Relaxed point defects in GaInAs2 (I-42d)

Each is one defect in a periodic cell, named by the atoms that it adds and removes. Nearby atoms may have rearranged, and its site needn't be the most stable one. Unless it was free, the lattice is the bulk crystal's, which may come from another functional.

One As vacancy (As23Ga12In12, charge +3), relaxed in r2SCAN:
47
Lattice="2.9491 -8.8473 -5.8523 2.9491 8.8473 -5.8523 8.8473 -2.9491 5.8523" pbc="T T T"
Ga 5.916 -2.961 -8.834
In 9.169 -0.259 -8.493
Ga 5.627 3.273 -8.461
As 4.398 -4.251 -7.351
As 7.324 -1.623 -7.309
As 4.389 1.597 -7.289
In 6.215 -5.626 -6.129
Ga 2.982 -2.9 -5.867
Ga 8.856 -2.932 -5.855
In 5.909 0.029 -5.822
In 11.783 -0.029 -5.811
Ga 8.827 2.926 -5.81
In 5.864 5.879 -5.802
As 13.398 -4.417 -4.37
As 10.143 -1.456 -4.379
As 4.274 -1.449 -4.396
As 7.52 1.468 -4.366
As 4.264 4.385 -4.386
As 7.551 -4.374 -4.321
Ga 2.922 0.021 -2.984
In 11.778 2.907 -2.971
Ga 8.835 5.839 -2.954
Ga 8.9 -5.904 -2.943
In 5.88 -2.887 -2.93
In 11.753 -2.924 -2.95
Ga 8.836 0.003 -2.907
In 5.91 2.941 -2.927
As 10.277 -10.441 -1.518
As 10.334 -4.572 -1.47
As 1.52 -1.379 -1.519
As 7.378 -1.325 -1.457
As 4.424 1.266 -1.471
As 10.318 1.328 -1.47
As 7.358 4.574 -1.457
As 7.411 -7.168 -1.435
As 4.471 -4.535 -1.431
Ga 11.508 5.558 -0.346
In 8.839 -2.966 -0.023
Ga 5.947 0.007 -0.005
Ga 11.752 0.007 0.001
In 8.829 2.935 -0.019
As 10.508 -7.383 1.401
As 7.235 -4.437 1.446
As 4.611 -1.503 1.406
As 10.448 -1.486 1.434
As 7.233 1.472 1.465
In 8.865 -0.017 2.885

One As vacancy (As23Ga12In12, charge -3), relaxed in r2SCAN:
47
Lattice="2.9491 -8.8473 -5.8523 2.9491 8.8473 -5.8523 8.8473 -2.9491 5.8523" pbc="T T T"
Ga 6.154 2.418 -8.846
Ga 5.88 -2.954 -8.725
As 7.435 -1.474 -7.471
As 4.373 1.605 -7.261
As 4.507 -4.416 -7.224
Ga 8.814 -2.882 -5.918
In 5.891 -0.045 -5.873
Ga 2.973 -3.084 -5.839
Ga 3.191 -8.365 -5.594
In 5.744 -6.363 -5.616
As 7.484 -4.457 -4.523
As 13.503 -4.365 -4.398
As 4.281 -1.539 -4.4
As 10.189 -1.492 -4.387
As 7.546 1.472 -4.42
As 4.273 4.455 -4.404
In 5.517 -8.186 -3.226
Ga 8.819 -5.867 -2.971
In 5.907 2.957 -2.97
In 5.912 -3.043 -2.945
In 11.819 -3.006 -2.901
Ga 2.96 -0.062 -2.93
Ga 8.852 -0.007 -2.935
As 10.291 -10.49 -1.469
As 7.351 -7.195 -1.488
As 4.378 -4.629 -1.485
As 7.382 -1.376 -1.476
As 4.459 1.312 -1.534
As 10.317 1.345 -1.461
As 7.365 4.603 -1.49
As 10.34 -4.643 -1.444
As 1.414 -1.243 -1.424
In 2.957 -2.896 -0.061
In 8.852 -8.83 -0.037
Ga 5.935 -5.836 -0.015
In 8.873 -2.98 0.006
Ga 5.867 -0.036 -0.034
Ga 11.764 0 0.032
In 8.88 3.022 0.02
As 7.219 1.487 1.424
As 10.607 -7.574 1.517
As 7.233 -4.412 1.504
As 10.45 -1.478 1.492
As 4.403 -1.311 1.491
In 8.958 -5.935 2.935
Ga 5.823 -2.842 2.879
In 8.803 0.018 2.958

One As vacancy (As23Ga12In12, charge +1), relaxed in r2SCAN:
47
Lattice="2.9491 -8.8473 -5.8523 2.9491 8.8473 -5.8523 8.8473 -2.9491 5.8523" pbc="T T T"
Ga 5.956 -3.026 -8.68
Ga 5.682 3.251 -8.52
As 7.433 -1.459 -7.483
As 4.419 1.61 -7.293
As 4.519 -4.421 -7.149
Ga 8.82 -2.89 -5.958
Ga 3.02 -2.955 -5.876
In 5.953 -0.013 -5.858
In 11.717 -0.036 -5.897
Ga 8.856 2.925 -5.842
In 5.923 5.912 -5.771
In 5.81 -6.243 -5.498
As 7.517 -4.434 -4.456
As 4.309 -1.47 -4.399
As 10.135 -1.48 -4.402
As 7.519 1.484 -4.364
As 4.288 4.404 -4.373
As 13.421 -4.487 -4.322
In 5.793 -8.473 -3.273
In 5.963 -2.933 -2.972
In 11.786 -2.917 -2.962
In 11.774 2.92 -2.973
Ga 8.868 -5.844 -2.936
Ga 3.013 0.034 -2.948
Ga 8.847 0.006 -2.923
In 5.883 2.934 -2.888
Ga 8.822 5.899 -2.945
As 10.315 -10.45 -1.502
As 7.357 -7.193 -1.51
As 10.386 -4.577 -1.473
As 1.549 -1.393 -1.53
As 7.416 -1.347 -1.463
As 10.324 1.332 -1.464
As 7.376 4.58 -1.471
As 4.478 -4.51 -1.436
As 4.426 1.313 -1.408
Ga 11.553 5.538 -0.289
In 8.9 -2.964 -0.011
Ga 5.933 -0.039 -0.024
Ga 11.782 0.017 0.011
In 8.814 2.932 -0.001
As 10.474 -7.401 1.375
As 7.228 -4.401 1.435
As 10.488 -1.474 1.467
As 4.557 -1.4 1.487
As 7.227 1.464 1.485
In 8.911 0.04 2.934

One As vacancy (As23Ga12In12, charge -1), relaxed in r2SCAN:
47
Lattice="2.9491 -8.8473 -5.8523 2.9491 8.8473 -5.8523 8.8473 -2.9491 5.8523" pbc="T T T"
Ga 6.123 -0.023 -11.336
Ga 5.886 -3.015 -8.679
Ga 5.662 3.199 -8.587
As 7.441 -1.455 -7.547
As 4.394 1.571 -7.319
As 4.515 -4.439 -7.144
Ga 8.866 -2.821 -5.987
Ga 3.023 -2.974 -5.859
In 5.973 -0.037 -5.9
In 5.958 -6.111 -5.508
As 7.619 -4.33 -4.461
As 13.376 -4.565 -4.351
As 4.314 -1.466 -4.406
As 10.197 -1.442 -4.432
As 7.529 1.477 -4.39
As 4.272 4.414 -4.388
In 5.477 -8.387 -3.666
In 11.775 -3.004 -2.998
In 5.959 -2.946 -2.981
Ga 8.826 -5.885 -2.931
Ga 2.987 -0.012 -2.91
Ga 8.858 -0.01 -2.943
In 5.896 2.951 -2.93
In 11.778 2.986 -2.9
As 7.231 -7.289 -1.659
As 4.47 -4.571 -1.482
As 10.352 -4.612 -1.457
As 7.408 -1.352 -1.461
As 1.49 -1.327 -1.457
As 10.314 1.32 -1.464
As 7.384 4.571 -1.468
As 4.45 1.33 -1.443
As 10.426 -10.559 -1.329
In 8.8 -8.847 -0.159
Ga 5.952 -5.965 -0.033
In 8.89 -2.977 0.002
In 2.959 -2.949 -0.005
Ga 5.889 -0.061 -0.008
Ga 11.776 -0.001 0.016
In 8.789 2.891 0.031
As 10.422 -7.364 1.378
As 7.205 -4.406 1.439
As 10.477 -1.487 1.484
As 4.487 -1.417 1.483
As 7.199 1.413 1.512
Ga 5.917 -2.904 2.972
In 8.853 -0.033 3.013

One As vacancy (As23Ga12In12, charge +2, atomic moments summing to 0.4 μB), relaxed in r2SCAN:
47
Lattice="2.9491 -8.8473 -5.8523 2.9491 8.8473 -5.8523 8.8473 -2.9491 5.8523" pbc="T T T"
Ga 5.939 -2.997 -8.735
Ga 5.646 3.259 -8.494
As 7.396 -1.515 -7.426
As 4.401 1.601 -7.289
As 4.477 -4.356 -7.234
Ga 3.011 -2.948 -5.869
Ga 8.839 -2.89 -5.937
In 5.938 -0.002 -5.851
In 11.737 -0.043 -5.872
In 5.995 -5.991 -5.757
Ga 8.839 2.929 -5.823
In 5.895 5.889 -5.794
As 7.55 -4.381 -4.389
As 4.298 -1.467 -4.403
As 10.133 -1.467 -4.393
As 7.508 1.479 -4.362
As 4.273 4.4 -4.376
As 13.408 -4.461 -4.333
In 5.951 -8.699 -3.058
In 11.77 -2.917 -2.958
Ga 2.965 0.014 -2.971
In 11.764 2.919 -2.972
Ga 8.892 -5.853 -2.933
In 5.923 -2.911 -2.946
Ga 8.841 0.013 -2.917
In 5.88 2.946 -2.898
Ga 8.818 5.881 -2.936
As 10.304 -10.452 -1.501
As 7.389 -7.16 -1.474
As 10.379 -4.578 -1.463
As 1.531 -1.39 -1.524
As 7.415 -1.346 -1.462
As 10.318 1.331 -1.462
As 7.365 4.574 -1.461
As 4.472 -4.526 -1.438
As 4.441 1.254 -1.446
Ga 11.54 5.546 -0.296
In 8.879 -2.974 -0.012
Ga 5.962 -0.034 -0.014
Ga 11.771 0.012 0.01
In 8.82 2.933 -0.001
As 10.473 -7.395 1.386
As 7.218 -4.408 1.444
As 4.588 -1.456 1.435
As 10.469 -1.481 1.456
As 7.228 1.467 1.485
In 8.893 0.015 2.918

One As vacancy (As23Ga12In12, charge -2, atomic moments summing to 0.6 μB), loosely relaxed in r2SCAN:
47
Lattice="2.9491 -8.8473 -5.8523 2.9491 8.8473 -5.8523 8.8473 -2.9491 5.8523" pbc="T T T"
Ga 6.08 -0.014 -11.415
Ga 6.038 2.77 -8.758
Ga 5.897 -2.992 -8.691
As 7.432 -1.421 -7.553
As 4.394 1.592 -7.298
As 4.514 -4.414 -7.174
Ga 8.856 -2.799 -5.98
In 5.924 -0.045 -5.893
Ga 2.996 -3.021 -5.828
In 5.981 -6.085 -5.581
As 7.613 -4.318 -4.456
As 13.372 -4.538 -4.355
As 4.304 -1.496 -4.387
As 10.207 -1.446 -4.417
As 7.54 1.472 -4.414
As 4.273 4.43 -4.392
In 5.17 -8.121 -3.639
In 5.912 2.95 -2.959
Ga 8.809 -5.891 -2.926
In 5.935 -2.981 -2.932
In 11.788 -2.997 -2.939
Ga 2.982 -0.018 -2.912
Ga 8.848 -0.01 -2.941
As 7.206 -7.286 -1.66
As 1.488 -1.343 -1.468
As 4.475 1.323 -1.472
As 10.311 1.328 -1.466
As 7.373 4.587 -1.475
As 10.39 -10.538 -1.353
As 4.436 -4.565 -1.437
As 10.34 -4.633 -1.438
As 7.399 -1.358 -1.447
In 8.815 -8.801 -0.126
Ga 5.965 -5.91 -0.043
In 8.881 -2.984 0.017
In 2.989 -2.908 0.027
Ga 5.868 -0.07 0.02
Ga 11.779 0.002 0.013
In 8.793 2.915 0.019
As 10.538 -7.494 1.444
As 7.235 -4.428 1.479
As 10.475 -1.481 1.486
As 7.202 1.431 1.5
As 4.42 -1.323 1.559
In 8.91 -5.941 2.922
Ga 5.889 -2.879 2.942
In 8.849 -0.024 3.005

One As vacancy (As23Ga12In12, charge -4, atomic moments summing to 0.6 μB), relaxed in r2SCAN:
47
Lattice="2.9491 -8.8473 -5.8523 2.9491 8.8473 -5.8523 8.8473 -2.9491 5.8523" pbc="T T T"
Ga 5.852 -2.937 -8.743
As 7.42 -1.543 -7.411
As 4.432 1.66 -7.329
As 4.479 -4.354 -7.245
Ga 8.814 -2.922 -5.879
In 5.884 -0.016 -5.898
Ga 3.302 -8.343 -5.464
In 5.567 -6.304 -5.527
As 7.474 -4.485 -4.504
As 13.496 -4.341 -4.407
As 4.288 -1.504 -4.4
As 10.199 -1.474 -4.404
As 7.527 1.485 -4.412
As 4.266 4.454 -4.402
In 5.522 -8.426 -3.271
Ga 3.288 -6.416 -3.231
Ga 8.797 -5.883 -2.952
In 5.915 -3.033 -2.95
In 11.831 -2.967 -2.902
Ga 2.968 -0.055 -2.891
Ga 8.861 0.005 -2.947
In 5.875 2.95 -2.932
As 7.309 -7.244 -1.52
As 4.38 -4.655 -1.538
As 10.317 -4.595 -1.464
As 7.38 -1.351 -1.485
As 10.325 1.348 -1.459
As 4.398 1.358 -1.451
As 7.376 4.59 -1.478
As 10.351 -10.518 -1.411
As 1.418 -1.245 -1.393
In 8.868 -8.81 -0.066
In 2.981 -2.935 -0.082
Ga 11.794 -5.966 -0.007
Ga 5.921 -5.853 -0.043
In 8.859 -2.958 0.013
Ga 5.858 -0.027 -0.031
Ga 11.786 -0.028 0.015
In 8.881 3.009 0.044
As 7.214 1.475 1.444
As 10.565 -7.487 1.483
As 7.231 -4.43 1.486
As 10.453 -1.478 1.506
As 4.479 -1.403 1.479
In 8.957 -5.908 2.93
Ga 5.886 -2.866 2.91
In 8.804 0.013 2.983

One Ga vacancy (As24Ga11In12, charge -3), loosely relaxed in r2SCAN:
47
Lattice="2.9491 -8.8473 -5.8523 2.9491 8.8473 -5.8523 8.8473 -2.9491 5.8523" pbc="T T T"
Ga 5.799 -2.921 -8.833
As 7.375 -1.637 -7.355
As 4.425 -4.318 -7.314
As 4.428 1.623 -7.338
Ga 8.854 -2.942 -5.869
In 5.913 -0.006 -5.885
In 5.816 -5.981 -5.768
As 4.077 -7.535 -4.562
As 13.611 -4.285 -4.534
As 7.518 -4.442 -4.408
As 4.289 -1.484 -4.406
As 10.201 -1.483 -4.386
As 7.523 1.478 -4.383
As 4.273 4.434 -4.393
In 5.811 -8.768 -3.027
Ga 3.036 -5.958 -3.003
In 11.888 -3.036 -3.004
Ga 8.846 -5.907 -2.92
In 5.908 -2.962 -2.93
Ga 2.902 -0.1 -2.879
Ga 8.881 0.003 -2.924
In 5.891 2.97 -2.911
As 7.352 -7.239 -1.469
As 4.42 -4.576 -1.458
As 10.336 -4.565 -1.466
As 7.381 -1.322 -1.456
As 4.405 1.328 -1.472
As 10.332 1.354 -1.452
As 7.403 4.57 -1.45
As 10.443 -10.644 -1.304
As 1.343 -1.15 -1.312
In 8.906 -8.909 -0.089
In 2.878 -2.886 -0.096
Ga 5.923 -5.876 0.013
Ga 11.798 -5.94 -0.007
In 8.859 -2.953 0.027
Ga 5.876 0.013 0.003
Ga 11.794 -0.014 0.001
In 8.93 3.012 0.106
As 4.536 -1.473 1.445
As 10.454 -7.383 1.472
As 7.225 -4.409 1.511
As 10.473 -1.477 1.496
As 7.24 1.471 1.472
In 8.947 -5.825 3.001
Ga 5.93 -2.836 2.977
In 8.755 -0.086 3.013

One Ga vacancy (As24Ga11In12, charge -2, atomic moments summing to 0.6 μB), relaxed in r2SCAN:
47
Lattice="2.9491 -8.8473 -5.8523 2.9491 8.8473 -5.8523 8.8473 -2.9491 5.8523" pbc="T T T"
Ga 5.784 -2.913 -8.825
As 7.374 -1.644 -7.361
As 4.439 -4.324 -7.305
As 4.432 1.626 -7.35
Ga 8.858 -2.938 -5.866
In 5.909 -0.008 -5.891
In 5.831 -5.975 -5.74
As 4.098 -7.515 -4.546
As 13.592 -4.29 -4.543
As 7.536 -4.435 -4.401
As 4.295 -1.493 -4.412
As 10.205 -1.491 -4.376
As 7.517 1.477 -4.385
As 4.258 4.443 -4.39
In 5.806 -8.755 -2.997
Ga 3.054 -5.959 -2.977
In 11.889 -3.051 -2.994
Ga 8.847 -5.912 -2.904
In 5.91 -2.963 -2.925
Ga 2.92 -0.081 -2.904
Ga 8.877 0.007 -2.923
In 5.888 2.968 -2.909
As 7.367 -7.251 -1.453
As 10.332 -4.57 -1.456
As 7.382 -1.318 -1.457
As 4.395 1.334 -1.466
As 10.325 1.359 -1.455
As 7.399 4.567 -1.452
As 10.419 -10.607 -1.378
As 4.413 -4.558 -1.446
As 1.359 -1.178 -1.384
In 8.91 -8.907 -0.031
Ga 5.908 -5.888 0.013
Ga 11.798 -5.945 -0.009
In 8.859 -2.953 0.026
In 2.878 -2.88 -0.047
Ga 5.872 0.006 0.002
Ga 11.804 -0.006 -0.017
In 8.919 3.004 0.119
As 10.481 -7.395 1.482
As 7.214 -4.421 1.488
As 4.525 -1.453 1.463
As 10.487 -1.466 1.478
As 7.221 1.469 1.467
In 8.915 -5.844 2.97
Ga 5.918 -2.881 2.957
In 8.791 -0.063 2.984

One In vacancy (As24Ga12In11, charge -3), loosely relaxed in r2SCAN:
47
Lattice="2.9491 -8.8473 -5.8523 2.9491 8.8473 -5.8523 8.8473 -2.9491 5.8523" pbc="T T T"
Ga 5.91 -0.007 -11.69
Ga 6.012 -2.9 -8.693
In 8.754 -0.082 -8.672
Ga 5.803 2.895 -8.701
As 4.428 -4.265 -7.306
As 7.198 -1.476 -7.073
As 4.609 1.486 -7.091
Ga 8.808 -2.917 -5.923
Ga 2.997 2.913 -5.937
In 5.905 5.865 -5.851
In 5.902 -5.913 -5.848
Ga 3.01 -2.892 -5.781
In 11.778 0.004 -5.835
Ga 8.779 2.893 -5.815
As 4.439 -1.284 -4.61
As 7.355 1.27 -4.649
As 4.272 -7.371 -4.358
As 7.518 -4.411 -4.389
As 10.185 -1.505 -4.365
As 4.266 4.411 -4.379
As 13.438 -4.423 -4.349
In 5.978 2.845 -3.06
In 5.807 -2.872 -3.027
Ga 3.006 -0.089 -3.019
Ga 8.78 0.079 -3.036
Ga 8.842 -5.885 -2.92
In 11.791 2.946 -2.927
Ga 8.844 5.884 -2.933
In 11.891 -2.853 -2.828
As 10.322 -10.47 -1.458
As 7.358 -7.224 -1.467
As 4.438 -4.565 -1.499
As 10.351 -4.571 -1.463
As 1.49 -1.329 -1.47
As 7.363 -1.322 -1.501
As 4.417 1.323 -1.497
As 10.295 1.323 -1.485
As 7.357 4.533 -1.497
In 8.846 -2.94 -0.03
Ga 5.886 -0.004 -0.025
In 8.871 2.97 0.01
As 7.217 -4.429 1.443
As 10.474 -1.473 1.449
As 10.479 -7.372 1.469
As 4.548 -1.46 1.484
As 7.222 1.475 1.462
In 8.868 0.003 2.926

One interstitial As atom (As25Ga12In12, charge +1), relaxed in r2SCAN:
49
Lattice="2.9491 -8.8473 -5.8523 2.9491 8.8473 -5.8523 8.8473 -2.9491 5.8523" pbc="T T T"
Ga 6.065 -2.956 -8.699
As 4.568 1.447 -7.392
As 4.46 -4.244 -7.338
As 7.434 -1.585 -7.231
Ga 2.99 -2.961 -5.862
Ga 3.137 2.749 -5.941
In 5.903 -5.867 -5.847
In 5.961 -0.032 -5.774
In 11.847 -0.028 -5.825
Ga 8.801 2.932 -5.76
In 5.905 5.81 -5.848
Ga 8.825 -2.863 -5.738
As 4.354 -7.394 -4.389
As 13.672 -4.43 -4.423
As 4.28 -1.474 -4.38
As 4.286 4.354 -4.42
As 7.494 -4.396 -4.338
As 10.23 -1.457 -4.294
As 7.531 1.474 -4.281
As 9.739 -7.542 -4.152
In 11.825 -3.085 -2.969
Ga 2.975 0.024 -2.955
In 5.949 -8.868 -2.903
Ga 3.026 -5.945 -2.939
In 5.882 -2.919 -2.885
In 5.859 2.934 -2.926
Ga 8.644 -5.879 -2.754
Ga 8.875 0.025 -2.828
As 10.664 1.255 -1.562
As 7.21 4.764 -1.557
As 10.408 -10.422 -1.488
As 10.311 -4.621 -1.456
As 1.581 -1.326 -1.47
As 4.453 -4.611 -1.445
As 7.37 -1.304 -1.402
As 4.401 1.332 -1.447
As 7.295 -7.265 -1.309
Ga 0.124 0.05 -0.096
In 8.865 -2.959 -0.005
Ga 5.743 -0.109 0.002
In 7.826 3 0.101
As 10.129 2.173 0.622
As 10.563 -7.413 1.447
As 10.497 -1.482 1.419
As 7.26 -4.441 1.479
As 4.534 -1.591 1.5
In 9.016 -5.827 2.834
In 8.896 0.108 2.81
Ga 6.016 -2.943 2.944

One interstitial As atom (As25Ga12In12, charge +3), loosely relaxed in r2SCAN:
49
Lattice="2.9491 -8.8473 -5.8523 2.9491 8.8473 -5.8523 8.8473 -2.9491 5.8523" pbc="T T T"
Ga 6.004 -2.784 -8.594
As 4.595 1.465 -7.461
As 4.382 -4.291 -7.347
As 7.488 -1.524 -7.216
Ga 3.142 2.734 -6.089
In 5.907 -5.9 -5.873
Ga 8.842 -2.944 -5.773
In 5.949 -0.006 -5.752
In 11.735 0.027 -5.813
As 4.297 -7.379 -4.422
As 13.44 -4.491 -4.405
As 7.481 -4.419 -4.378
As 4.252 -1.465 -4.395
As 7.585 1.501 -4.358
As 4.288 4.399 -4.431
As 10.175 -1.467 -4.335
In 5.94 -8.799 -2.959
Ga 3.018 -5.884 -2.987
Ga 8.819 -5.863 -2.908
In 5.858 -2.95 -2.912
In 11.767 -3.013 -2.945
Ga 2.998 0.036 -2.914
Ga 8.827 -0.027 -2.872
In 5.898 2.873 -2.903
As 7.375 -7.209 -1.463
As 1.464 -1.27 -1.521
As 7.319 -1.311 -1.458
As 7.265 4.655 -1.54
As 4.405 -4.583 -1.445
As 10.278 -4.532 -1.441
As 4.43 1.328 -1.436
As 10.378 1.319 -1.431
As 10.17 -10.595 -1.345
In 2.958 -2.863 -0.098
In 8.7 3.057 -0.124
Ga 5.914 -5.879 -0.016
Ga 11.73 -5.846 -0.004
In 8.787 -2.901 -0.013
Ga 0.032 -0.024 0.002
Ga 5.89 0.003 0.013
As 10.484 -7.395 1.447
As 7.232 -4.428 1.471
As 4.559 -1.466 1.452
As 10.495 -1.4 1.455
As 10.564 1.356 1.473
As 7.215 1.509 1.465
In 8.893 -5.877 2.892
Ga 5.865 -2.968 2.86
In 8.587 -0.116 3.085

One interstitial As atom (As25Ga12In12, charge -1), loosely relaxed in r2SCAN:
49
Lattice="2.9491 -8.8473 -5.8523 2.9491 8.8473 -5.8523 8.8473 -2.9491 5.8523" pbc="T T T"
Ga 5.885 -2.903 -8.768
Ga 5.756 3.076 -8.586
In 9.008 -0.028 -8.468
As 4.469 -4.267 -7.292
As 7.343 -1.609 -7.228
As 4.362 1.661 -7.184
In 6.049 -5.925 -5.87
Ga 2.948 -2.96 -5.834
Ga 8.851 -2.938 -5.822
Ga 14.659 -2.861 -5.824
In 5.877 0.028 -5.776
As 5.267 -8.25 -4.893
As 3.369 -6.532 -4.878
As 13.416 -4.363 -4.357
As 4.243 -1.456 -4.364
As 10.186 -1.441 -4.372
As 7.582 1.511 -4.431
As 4.278 4.524 -4.403
As 7.531 -4.392 -4.344
In 5.959 3.02 -3.037
Ga 8.875 -5.87 -2.931
In 5.869 -2.928 -2.916
In 11.809 -2.892 -2.891
Ga 2.922 0.04 -2.931
Ga 8.855 0.034 -2.922
As 4.541 1.372 -1.618
As 10.217 -10.482 -1.549
As 10.349 -4.55 -1.455
As 1.352 -1.256 -1.538
As 7.382 -1.306 -1.476
As 10.297 1.382 -1.452
As 7.367 4.618 -1.483
As 7.486 -7.143 -1.362
As 4.384 -4.486 -1.404
Ga 5.905 -5.842 -0.04
In 8.864 -2.92 -0.008
In 2.882 -2.776 -0.031
Ga 5.904 0.038 -0.035
In 8.838 3.016 0.009
In 8.924 -8.842 0.051
Ga 11.742 0.079 0.063
As 7.176 -4.361 1.416
As 10.371 -7.235 1.535
As 4.588 -1.434 1.458
As 10.431 -1.416 1.487
As 7.229 1.515 1.456
Ga 5.859 -2.928 2.835
In 8.728 -5.797 2.89
In 8.81 0.033 2.975

One interstitial As atom (As25Ga12In12, charge -3), loosely relaxed in r2SCAN:
49
Lattice="2.9491 -8.8473 -5.8523 2.9491 8.8473 -5.8523 8.8473 -2.9491 5.8523" pbc="T T T"
Ga 5.876 0.053 -11.658
Ga 6.006 -3.159 -9.066
As 7.27 -1.666 -7.502
As 4.452 -4.212 -7.335
As 4.246 1.805 -7.303
In 5.661 -0.067 -6.178
In 5.977 -5.87 -5.959
Ga 8.733 -2.914 -6.011
In 5.785 5.745 -5.677
Ga 3.4 2.953 -5.327
As 7.441 1.245 -4.775
As 10.116 -1.504 -4.617
As 4.333 -7.272 -4.44
As 7.52 -4.384 -4.435
As 4.231 -1.464 -4.428
As 13.541 -3.907 -3.916
As 4.988 4.041 -3.827
Ga 8.724 -0.144 -3.299
In 5.878 -8.824 -2.964
Ga 2.9 -5.888 -2.964
Ga 8.831 -5.892 -2.969
In 5.83 -2.976 -2.967
In 11.544 -2.725 -2.874
Ga 2.907 -0.067 -2.856
In 11.492 2.832 -2.748
In 6.779 2.494 -2.591
As 9.48 1.435 -1.73
As 7.341 -1.37 -1.562
As 10.391 -10.421 -1.53
As 7.366 -7.197 -1.507
As 4.354 -4.558 -1.481
As 10.271 -4.56 -1.456
As 4.537 1.299 -1.506
As 1.422 -1.417 -1.385
As 7.498 4.659 -1.282
In 8.884 -8.834 -0.073
Ga 5.853 -5.898 -0.056
Ga 11.747 -5.924 0.011
In 8.81 -2.911 -0.001
Ga 5.908 -0.041 -0.011
As 11.3 2.196 0.321
In 8.97 3.372 0.491
As 7.173 -4.4 1.447
As 7.244 1.531 1.443
As 10.349 -7.329 1.513
As 4.564 -1.48 1.465
As 10.525 -1.501 1.496
Ga 5.89 -2.914 2.944
In 8.923 0.075 2.869

One interstitial As atom (As25Ga12In12, charge +2, atomic moments summing to 0.6 μB), loosely relaxed in r2SCAN:
49
Lattice="2.9491 -8.8473 -5.8523 2.9491 8.8473 -5.8523 8.8473 -2.9491 5.8523" pbc="T T T"
Ga 6.071 -2.807 -8.737
As 4.583 1.557 -7.44
As 4.479 -4.269 -7.335
As 7.494 -1.551 -7.256
Ga 3.172 2.9 -6.054
In 5.944 -5.939 -5.881
Ga 8.891 -2.962 -5.837
In 5.955 0.01 -5.824
In 11.71 0.028 -5.771
As 4.256 -1.469 -4.457
As 4.328 -7.371 -4.422
As 7.459 -4.361 -4.422
As 13.463 -4.445 -4.38
As 7.568 1.499 -4.39
As 4.345 4.426 -4.409
As 10.156 -1.492 -4.339
Ga 3.041 -5.873 -2.996
In 11.829 -2.956 -2.955
Ga 8.781 5.837 -2.962
In 5.952 -8.802 -2.94
Ga 8.74 -5.775 -2.909
In 5.866 -2.901 -2.945
Ga 3.001 -0.024 -2.911
Ga 8.85 0.01 -2.92
In 5.938 2.934 -2.942
As 7.383 -7.19 -1.452
As 4.448 -4.555 -1.486
As 10.278 -4.484 -1.477
As 1.483 -1.313 -1.492
As 7.329 -1.262 -1.478
As 4.44 1.333 -1.513
As 10.386 1.302 -1.492
As 7.371 4.538 -1.447
As 10.143 -10.631 -1.296
In 2.985 -2.92 -0.054
Ga 5.906 -5.873 -0.019
Ga 11.681 -5.852 -0.038
In 8.77 -2.868 -0.014
Ga 0.063 -0.03 0.024
Ga 5.829 0.004 -0.021
In 8.893 2.924 -0.014
As 10.484 -7.383 1.443
As 10.627 -1.481 1.387
As 7.032 1.619 1.403
As 7.231 -4.41 1.461
As 4.566 -1.474 1.461
As 10.373 0.913 1.932
In 8.869 -5.88 2.893
In 8.183 0.01 3.105

One interstitial Ga atom (As24Ga13In12, charge +3), relaxed in r2SCAN:
49
Lattice="2.9491 -8.8473 -5.8523 2.9491 8.8473 -5.8523 8.8473 -2.9491 5.8523" pbc="T T T"
Ga 5.89 2.944 -8.765
In 8.839 0 -8.738
Ga 5.872 -2.964 -8.643
As 4.394 -4.313 -7.273
As 7.373 -1.618 -7.285
As 4.438 1.59 -7.319
Ga 8.846 2.93 -5.863
Ga 2.965 -8.728 -5.829
In 5.889 -5.887 -5.807
Ga 8.802 -2.96 -5.834
In 5.873 -0.037 -5.834
As 7.523 -4.435 -4.371
As 13.428 -4.445 -4.377
As 4.277 -1.526 -4.379
As 10.159 -1.468 -4.416
As 7.494 1.48 -4.413
As 4.218 4.427 -4.383
As 4.296 -7.359 -4.333
Ga 3.012 0.003 -3.003
Ga 8.759 -0.05 -3.006
Ga 8.806 -5.916 -2.915
In 5.921 -2.962 -2.917
In 11.667 -2.897 -2.851
In 5.953 2.871 -2.847
As 10.309 -10.471 -1.454
As 4.443 -4.603 -1.478
As 10.311 -4.628 -1.46
As 7.338 4.617 -1.48
As 7.362 -7.231 -1.442
As 1.475 -1.345 -1.408
As 7.379 -1.328 -1.443
As 4.367 1.313 -1.438
As 10.298 1.316 -1.415
Ga 11.774 2.944 -0.102
In 8.838 -8.845 -0.012
Ga 11.792 -5.916 0.005
In 3.118 -2.961 0.034
In 8.847 -2.987 -0.025
Ga 11.759 -0.153 0.016
Ga 5.896 -0.005 -0.014
In 8.653 2.932 0.04
As 10.492 -7.417 1.449
As 7.182 -4.413 1.446
As 10.412 -1.532 1.496
As 4.594 -1.434 1.517
As 7.168 1.424 1.525
In 8.846 -5.909 2.753
Ga 5.918 -2.941 2.927
In 8.843 -0.01 2.948
